Relaxed structures: amorphous Ge32Se58Te10

A learned potential made each cell by melting and quenching, and DFT then relaxed it at 0 K.

A cell of the glass, with its volume free (Ge32Se58Te10), relaxed in r2SCAN+rVV10:
100
Lattice="14.5928 0 0 0 14.5928 0 0 0 14.5928" pbc="T T T"
Se 9.092 0.886 0.014
Se 2.994 5.021 0.286
Se 13.972 14.489 0.632
Ge 1.468 3.307 0.956
Se 11.719 4.337 1.013
Se 7.823 4.049 1.162
Se 3.934 8.583 1.258
Se 2.899 1.511 1.47
Se 2.621 12.406 1.556
Ge 2.644 6.712 1.896
Se 9.274 12.756 1.872
Ge 1.311 14.366 1.885
Ge 8.171 10.691 2.04
Se 0.402 7.468 2.106
Ge 12.757 13.76 2.764
Se 0.18 3.837 2.901
Se 13.735 11.467 2.967
Se 5.972 0.234 3.15
Se 9.589 9.229 3.285
Se 9.82 1.149 3.423
Se 6.206 10.64 3.352
Se 6.823 6.867 3.618
Ge 8.178 14.022 3.564
Se 3.135 5.701 3.98
Se 0.389 14.523 4.184
Ge 7.529 8.979 4.427
Ge 0.918 2.286 4.564
Se 6.968 3.294 4.944
Se 3.229 2.213 5.007
Ge 4.911 6.898 4.96
Se 3.558 12.658 4.993
Ge 12.822 11.04 5.089
Te 10.711 4.495 5.171
Te 12.685 8.421 5.204
Ge 9.144 2.44 5.263
Ge 5.555 13.94 5.348
Se 4.139 9.112 5.437
Se 10.865 12.464 5.362
Se 7.73 12.989 5.669
Se 14.264 3.137 6.408
Se 9.255 6.072 6.559
Ge 7.246 4.752 6.777
Se 7.752 9.132 6.798
Se 1.502 6.675 6.861
Se 5.122 5.759 7.001
Se 13.89 11.792 7.082
Se 9.184 1.027 7.19
Ge 3.256 1.393 7.246
Se 5.533 0.781 7.287
Ge 3.131 12.293 7.324
Ge 5.484 9.615 7.363
Ge 11.916 13.042 7.394
Se 2.006 10.187 7.654
Ge 1.147 4.472 7.771
Te 12.283 8.178 7.876
Se 5.391 11.922 8.042
Se 1.895 14.195 8.076
Se 12.648 0.596 8.224
Ge 0.072 7.37 8.664
Se 2.867 3.172 8.794
Te 9.855 2.771 8.898
Te 7.283 3.721 9.167
Se 4.706 8.391 9.244
Se 10.663 12.409 9.341
Se 14.543 5.189 9.694
Te 8.496 7.244 10.22
Te 1.33 9.329 10.16
Ge 12.333 13.88 10.199
Se 14.42 12.841 10.489
Se 7.939 0.079 10.871
Ge 6.385 8.65 10.881
Se 6.9 10.989 10.941
Se 4.185 14.12 10.868
Te 10.37 9.097 10.966
Ge 13.687 10.72 11.464
Se 11.745 0.684 12.021
Se 12.099 5.777 11.953
Ge 6.027 0.066 12.285
Se 9.242 3.857 12.379
Se 5.311 7.43 12.634
Ge 9.604 14.435 12.566
Te 2.416 14.565 12.613
Se 1.44 7.495 12.685
Se 3.779 10.853 12.714
Ge 11.058 7.658 13.005
Se 9.994 12.143 13.008
Ge 7.678 11.562 13.111
Se 5.553 2.216 13.203
Te 0.157 3.029 13.3
Ge 3.44 8.66 13.512
Se 0.077 11.02 13.722
Ge 7.779 2.675 13.825
Ge 2.1 12.2 13.781
Ge 13.244 5.036 13.905
Se 6.245 13.173 14.106
Se 9.182 7.13 14.342
Ge 9.677 4.863 14.504
Ge 14.354 7.204 14.453
Se 12.562 8.763 14.468
Se 7.47 9.741 14.558

A cell of the glass, with its volume free (Ge32Se58Te10), relaxed in r2SCAN+rVV10:
100
Lattice="14.5646 0 0 0 14.5646 0 0 0 14.5646" pbc="T T T"
Se 13.907 14.111 0.016
Ge 1.446 0.624 0.051
Se 0.115 9.307 0.079
Se 1.537 2.996 0.182
Ge 7.963 6.892 0.299
Ge 10.511 9.228 0.621
Se 11.244 11.466 0.676
Te 1.417 11.488 0.798
Se 12.152 2.889 1.021
Se 9.885 5.656 1.009
Se 8.126 9.163 1.004
Se 6.02 5.875 1.196
Ge 10.475 1.24 1.468
Se 8.158 12.947 1.71
Se 2.842 14.047 1.661
Ge 7.029 0.427 1.977
Se 8.486 2.308 2.219
Se 11.909 8.339 2.321
Te 4.102 9.133 2.343
Ge 1.235 3.844 2.388
Se 2.901 5.553 2.628
Se 13.932 5.3 2.677
Ge 12.048 10.702 2.842
Se 11.56 14.333 3.007
Ge 1.97 10.351 3.091
Ge 9.63 13.08 3.584
Se 5.389 0.479 3.666
Ge 1.082 6.544 3.816
Se 0.358 8.826 4.021
Se 13.722 11.802 3.983
Se 1.374 2.21 4.09
Te 8.57 8.038 4.198
Se 10.142 10.911 4.331
Te 10.608 3.59 4.676
Se 6.522 11.292 4.705
Se 4.296 8.372 4.791
Se 2.564 11.879 4.836
Te 6.936 5.809 4.898
Ge 6.501 13.599 5.183
Se 8.764 14.249 5.446
Se 4.352 3.675 5.644
Ge 4.435 10.636 5.606
Se 12.503 4.828 5.871
Se 10.461 7.699 5.853
Ge 1.977 3.595 5.976
Se 1.174 5.839 6.12
Ge 8.613 4.256 6.22
Te 13.357 1.269 6.345
Ge 14.197 13.152 6.647
Se 7.461 2.291 6.898
Ge 5.397 6.774 7.072
Se 5.203 14.114 7.095
Ge 5.46 3.316 7.719
Se 7.032 8.517 7.716
Te 1.189 1.889 7.843
Ge 9.206 7.705 7.861
Se 12.154 12.374 7.901
Ge 11.725 4.209 8.02
Se 4.424 10.488 7.996
Se 0.074 9.793 8.083
Te 11.382 1.624 8.249
Se 8.19 11.881 8.284
Se 9.418 5.152 8.387
Ge 5.882 12.339 8.538
Se 6.247 5.253 8.829
Te 1.116 13.453 9.066
Te 3.988 2.018 9.418
Ge 13.84 11.703 9.378
Se 13.381 5.045 9.479
Se 3.067 7.241 9.466
Se 10.156 8.912 9.686
Ge 1.537 9.047 9.729
Ge 8.342 10.415 10.175
Ge 3.879 4.422 10.598
Se 5.371 13.35 10.635
Se 6.181 9.66 10.891
Se 0.001 7.815 11.26
Se 2.264 10.643 11.398
Se 1.499 4.354 11.531
Ge 12.56 4.193 11.56
Ge 2.132 6.574 11.594
Se 12.971 11.203 11.57
Se 13.324 1.944 11.685
Se 10.228 4.598 11.811
Ge 6.378 11.721 12.064
Se 8.782 11.773 12.11
Ge 0.234 9.942 12.417
Se 5.08 3.663 12.599
Se 7.433 6.72 12.57
Se 2.734 0.042 12.666
Se 10.83 8.342 13
Ge 5.378 5.806 13.443
Se 3.48 7.306 13.411
Se 13.336 5.416 13.453
Ge 11.033 6.041 13.542
Se 10.351 0.342 13.828
Ge 12.519 1.327 13.815
Se 5.202 11.721 14.138
Ge 4.323 13.942 14.312
Se 6.012 1.019 14.485

A cell of the glass, with its volume free (Ge32Se58Te10), relaxed in r2SCAN+rVV10:
100
Lattice="14.7312 0 0 0 14.7312 0 0 0 14.7312" pbc="T T T"
Se 9.958 4.707 0.058
Se 11.04 9.847 0.234
Ge 8.91 2.601 0.263
Se 3.985 11.864 0.258
Se 13.945 5.279 0.464
Se 2.928 5.055 0.572
Ge 0.989 3.674 0.727
Se 7.063 10.149 1.034
Se 3.859 0.863 1.175
Te 10.191 0.574 1.345
Te 6.771 3.507 1.481
Ge 11.545 5.372 1.792
Ge 1.351 8.287 1.781
Se 12.503 12.872 1.889
Ge 4.513 13.423 1.943
Se 0.524 10.517 2.016
Ge 2.841 10.899 2.123
Ge 11.175 10.978 2.311
Se 3.595 8.647 2.463
Ge 5.771 1.452 2.61
Se 6.72 13.985 2.641
Se 1.092 2.848 2.918
Se 12.394 3.368 2.912
Se 9 7.602 2.923
Ge 8.028 9.756 3.186
Se 0.148 6.872 3.277
Se 12.48 9.386 3.536
Se 9.394 11.607 3.746
Se 3.209 12.602 3.739
Se 9.489 0.945 3.782
Ge 1.476 4.995 3.933
Se 3.835 5.273 3.974
Ge 10.684 2.931 4.404
Te 12.911 13.471 4.393
Se 8.809 4.379 4.482
Te 5.96 9.78 4.756
Se 5.133 1.485 4.888
Ge 9.508 6.591 5.026
Ge 13.207 10.983 5.129
Se 11.835 6.503 5.54
Ge 4.235 3.599 5.628
Se 0.743 10.641 5.726
Se 0.705 4.939 6.162
Te 6.579 12.022 6.156
Se 11.716 2.609 6.566
Te 1.985 2.818 6.735
Se 5.748 4.829 6.899
Se 9.913 13.875 6.934
Se 11.81 10.426 7.013
Ge 11.414 4.871 7.226
Te 8.195 7.317 7.157
Se 13.681 13.711 7.475
Te 7.572 2.898 7.642
Ge 0.402 11.793 7.795
Se 7.822 10.879 8.041
Ge 11.616 12.608 7.96
Ge 9.105 5.085 8.143
Se 3.997 9.367 8.145
Se 2.365 12.901 8.456
Se 4.389 1.052 8.622
Ge 9.381 0.797 8.658
Se 12.909 5.483 8.976
Ge 5.988 9.976 9.28
Te 14.45 9.865 9.402
Ge 3.169 11.024 9.667
Se 11.44 1.289 9.826
Ge 6.309 1.944 10.01
Se 0.805 2.054 10.043
Se 10.651 8.702 9.987
Se 7.961 14.133 10.137
Se 6.745 7.907 10.168
Se 11.265 12.104 10.242
Te 4.405 4.024 10.355
Ge 11.297 6.452 10.424
Ge 3.093 1.653 10.55
Se 9.334 5.103 10.512
Se 5.139 11.548 10.856
Se 1.49 10.348 11.174
Ge 8.663 8.701 11.321
Ge 11.716 14.183 11.254
Se 1.107 5.153 11.79
Ge 14.522 1.615 12.181
Se 8.411 10.885 12.233
Se 13.913 14.046 12.151
Se 3.43 14.725 12.16
Ge 8.304 0.105 12.385
Se 12.589 2.979 12.367
Se 5.345 5.111 12.478
Se 12.371 6.878 12.475
Se 4.244 7.179 12.48
Se 8.401 2.457 12.625
Ge 13.717 4.983 12.844
Se 10.369 13.985 13.235
Se 8.717 7.46 13.324
Ge 5.173 1.235 13.534
Ge 2.244 6.397 13.478
Se 6.622 13.939 13.732
Se 1.212 1.722 14.109
Se 1.017 8.295 14.156
Ge 8.788 9.658 14.249

A cell of the glass, with its volume free (Ge32Se58Te10), relaxed in r2SCAN+rVV10:
100
Lattice="14.5793 0 0 0 14.5793 0 0 0 14.5793" pbc="T T T"
Se 1.818 6.346 0.271
Ge 8.312 14.354 0.51
Se 7.624 3.531 0.647
Se 1.947 10.309 0.756
Ge 7.341 5.91 0.867
Se 14.28 3.966 1.026
Se 3.689 13.149 1.006
Ge 5.177 0.565 1.312
Se 13.427 7.952 1.256
Se 11.086 10.807 1.299
Se 11.04 1.673 1.372
Se 5.132 6.413 1.624
Ge 1.191 8.235 1.571
Se 5.693 9.756 1.594
Se 14.478 14.567 1.565
Ge 7.232 11.556 1.713
Ge 0.477 2.167 2.406
Te 2.955 2.861 2.566
Se 8.578 6.849 2.649
Ge 12.554 9.616 2.714
Se 6.814 13.674 2.704
Ge 12.572 0.653 2.843
Ge 7.118 8.678 3.183
Se 8.676 10.551 3.394
Se 11.208 4.726 3.48
Se 14.028 11.268 3.486
Te 10.78 13.587 3.723
Se 1.989 8.127 3.801
Ge 13.091 6.152 4.228
Se 8.305 2.059 4.267
Se 13.789 2.015 4.408
Se 5.747 4.747 4.625
Se 11.444 8.537 4.556
Te 3.514 1.332 4.782
Ge 0.952 10.048 4.83
Se 2.642 11.722 5.025
Se 6.162 8.547 5.302
Ge 6.909 10.979 5.441
Ge 9.83 0.681 5.475
Ge 7.501 3.655 5.827
Ge 11.01 4.259 5.763
Ge 4.4 3.435 6.082
Se 11.352 2.038 6.65
Se 12.834 5.455 6.602
Ge 12.279 9.671 6.567
Se 9.03 5.181 6.74
Se 2.466 4.637 6.792
Se 0.015 9.167 6.843
Se 11.956 12.01 6.833
Se 8.536 10.114 7.112
Se 8.586 14.01 7.088
Te 3.286 7.014 7.238
Ge 2.69 12.686 7.227
Te 5.301 12.747 7.505
Te 1.56 0.525 7.597
Se 6.134 2.804 7.603
Ge 9.749 12.015 7.759
Se 11.066 8.485 8.247
Se 2.088 11.131 8.882
Te 14.313 3.922 9.216
Se 12.921 7.524 9.355
Se 5.684 9.729 9.443
Se 2.456 7.435 9.595
Se 11.983 0.078 9.651
Te 5.289 0.414 9.797
Ge 4.291 11.637 9.779
Se 6.236 6.445 9.859
Se 1.188 0.261 10.113
Te 11.704 4.029 10.083
Se 9.529 11.774 10.136
Se 13.491 11.379 10.172
Se 4.506 2.687 10.606
Ge 4.576 7.994 10.551
Ge 11.6 12.646 10.862
Ge 13.145 9.195 11.035
Ge 2.306 2.051 11.224
Se 1.227 4.178 11.241
Ge 11.664 1.738 11.314
Se 7.997 3.843 11.312
Ge 6.617 5.602 11.991
Te 5.244 13.166 12.006
Se 0.583 8.664 12.169
Se 1.129 12.525 12.399
Se 9.646 1.204 12.543
Se 11.366 9.147 12.575
Se 13.465 1.651 12.825
Se 4.441 8.748 12.818
Se 4.539 4.821 12.903
Se 11.67 12.998 13.2
Ge 9.119 3.41 13.338
Se 7.857 7.039 13.435
Ge 2.95 13.65 13.441
Se 2.455 1.382 13.524
Ge 0.384 10.575 13.582
Se 6.351 0.625 13.672
Se 11.044 4.743 13.799
Ge 12.418 10.834 13.881
Ge 4.04 6.78 14.121
Se 8.223 11.992 14.247
Ge 12.44 2.939 14.533

A cell of the glass, with its volume free (Ge32Se58Te10), relaxed in r2SCAN+rVV10:
100
Lattice="14.7732 0 0 0 14.7732 0 0 0 14.7732" pbc="T T T"
Ge 5.676 3.484 0.054
Se 14.549 4.271 0.147
Se 3.603 4.635 0.066
Se 13.148 12.153 0.504
Te 9.853 10.02 0.587
Ge 8.257 12.125 0.566
Se 7.476 4.848 0.829
Se 11.083 4.35 1.153
Se 2.072 10.718 1.313
Te 14.04 7.912 1.467
Se 12.795 1.009 1.664
Ge 0.294 0.387 1.838
Ge 13.117 3.362 1.846
Se 5.544 2.018 1.923
Se 1.727 2.166 2.498
Se 7.947 13.292 2.605
Se 4.172 13.776 2.563
Ge 7.262 3.433 2.715
Ge 1.173 9.071 2.778
Se 5.554 10.11 2.801
Ge 2.37 12.319 3.031
Ge 12.765 9.253 3.307
Te 11.212 11.371 3.337
Ge 5.91 12.366 3.425
Se 0.299 13.427 3.441
Se 9.217 2.291 3.453
Se 2.884 7.709 3.74
Se 13.459 4.083 4.076
Se 11.452 7.462 4.171
Ge 0.717 2.911 4.513
Ge 4.111 9.567 4.585
Se 14.653 10.004 4.572
Se 6.711 4.583 4.715
Se 8.597 10.221 4.823
Se 2.42 4.424 5.156
Se 2.684 11.37 5.189
Ge 8.576 3.349 5.495
Ge 10.039 8.557 5.694
Te 12.167 12.115 5.832
Se 6.072 12.697 5.778
Se 0.451 1.17 6.134
Ge 6.887 10.55 6.456
Se 5.145 8.898 6.63
Se 11.42 1.842 6.709
Te 10.327 4.828 6.686
Se 8.729 6.901 6.692
Se 7.992 1.48 6.864
Ge 1.688 4.741 7.395
Ge 13.656 2.349 7.454
Se 14.07 4.678 7.465
Te 13.94 8.517 7.497
Te 11.503 9.959 7.523
Se 2.05 7.032 7.992
Se 8.077 11.188 8.439
Se 3.201 3.309 8.479
Se 6.845 4.788 8.57
Te 2.425 11.306 8.78
Ge 7.657 2.599 8.946
Ge 11.085 1.317 9.049
Se 13.613 12.616 9.027
Te 4.46 13.17 9.035
Se 6.367 7.876 9.476
Se 10.213 13.912 9.537
Se 5.829 1.221 9.597
Se 10.404 6.925 9.628
Se 13.367 1.609 9.689
Ge 8.092 6.31 9.959
Ge 1.156 6.9 10.235
Te 13.498 7.88 10.196
Ge 7.12 9.966 10.227
Se 9.632 2.759 10.273
Ge 0.851 12.676 10.282
Se 1.509 0.097 10.746
Ge 3.227 3.859 10.839
Ge 12.082 13.096 10.753
Se 1.012 4.742 11.24
Se 4.695 5.729 11.238
Se 5.153 10.815 11.26
Se 2.395 8.626 11.355
Ge 4.477 1.693 11.567
Ge 3.661 13.971 11.61
Ge 10.616 6.028 11.826
Se 11.612 11.014 11.774
Se 11.993 4.086 12
Se 8.313 5.623 12.228
Se 8.475 9.72 12.162
Se 0.623 11.512 12.343
Se 12.719 14.629 12.453
Se 6.376 2.416 12.852
Ge 6.274 9.795 13.124
Ge 4.071 6.465 13.396
Se 11.839 7.294 13.478
Se 2.051 7.748 13.497
Ge 14.357 13.248 13.557
Ge 11.177 11.811 13.975
Ge 12.451 5.04 14.106
Se 9.618 13.599 14.054
Se 5.807 7.8 14.393
Se 1.275 14.634 14.513
Se 6.08 11.675 14.61

A cell of the glass, with its volume free (Ge32Se58Te10), relaxed in r2SCAN+rVV10:
100
Lattice="14.5535 0 0 0 14.5535 0 0 0 14.5535" pbc="T T T"
Ge 12.824 2.231 0.204
Se 11.496 13.905 0.165
Se 8.139 1.715 0.295
Se 8.313 5.388 0.416
Ge 10.607 4.83 0.742
Se 11.584 7.01 0.785
Se 0.575 8.206 1.07
Se 14.419 4.292 1.489
Te 5.632 12.817 1.6
Ge 13.623 6.546 1.855
Se 0.35 0.291 2.021
Ge 12.997 13.523 1.986
Ge 4.544 1.678 2.149
Se 5.41 6.368 2.224
Se 13.28 11.202 2.169
Se 3.436 13.979 2.33
Se 3.823 9.672 2.386
Ge 7.113 1.144 2.496
Se 7.829 9.956 2.512
Te 10.517 10.323 2.459
Ge 7.543 5.373 2.652
Se 10.728 3.688 2.845
Ge 1.731 8.749 3.077
Se 2.961 3.05 3.432
Ge 13.006 4.119 3.439
Se 7.341 3.319 3.706
Te 11.462 0.226 4.033
Se 13.27 6.379 4.212
Se 8.866 6.53 4.32
Ge 4.619 6.469 4.426
Se 2.209 6.694 4.381
Ge 7.897 8.66 4.434
Te 0.634 10.736 4.369
Se 9.246 13.539 4.467
Ge 4.379 10.273 4.613
Se 5.699 12.199 4.71
Ge 10.211 11.357 4.826
Se 13.843 2.497 4.935
Ge 3.702 13.772 4.996
Se 5.547 0.944 5.22
Ge 4.089 2.796 5.474
Se 5.683 8.421 5.607
Se 0.429 14.042 6.011
Se 2.563 10.277 6.132
Se 4.998 4.936 6.203
Se 8.888 9.918 6.187
Ge 12.611 13.771 6.238
Se 9.329 3.098 6.343
Se 12.088 11.468 6.306
Ge 2.364 7.426 7.109
Te 13.375 3.829 7.185
Se 14.508 8.068 7.256
Se 2.71 2.326 7.384
Ge 11.184 2.527 7.736
Se 9.821 6.61 7.754
Se 11.408 0.162 8.046
Se 3.708 13.214 7.978
Se 6.525 1.386 8.173
Ge 1.318 13.419 8.189
Ge 8.914 4.459 8.29
Ge 4.245 0.91 8.551
Se 1.879 5.4 8.714
Ge 0.075 6.797 9.235
Te 0.529 11.176 9.174
Se 6.769 4.936 9.313
Se 11.895 9.177 9.513
Ge 11.134 6.924 9.678
Se 10.182 3.162 9.834
Se 12.872 5.268 9.784
Se 3.889 8.265 9.789
Se 0.705 0.383 9.945
Ge 6.493 1.643 10.551
Se 4.169 1.162 10.911
Se 8.989 10.837 10.903
Ge 14.309 12.953 10.894
Se 11.925 12.969 11.033
Se 0.246 8.171 11.183
Te 8.238 14.435 11.241
Se 7.129 3.836 11.323
Ge 2.447 7.383 11.51
Ge 10.677 9.343 11.569
Te 2.615 4.835 11.686
Ge 4.964 9.012 11.767
Se 10.213 7.014 11.86
Se 6.873 7.641 11.912
Se 5.459 11.312 11.935
Ge 7.6 10.831 12.833
Se 14.377 1.865 12.945
Ge 12.38 12.232 13.228
Se 0.227 12.348 13.184
Se 11.328 3.665 13.413
Se 3.294 8.553 13.4
Se 11.808 9.951 13.583
Ge 7.457 14.389 13.671
Se 7.592 8.708 13.894
Se 5.114 14.007 13.86
Ge 1.342 0.383 14.124
Te 3.676 2.395 14.282
Te 3.023 5.092 14.466
Se 8.388 12.319 14.518
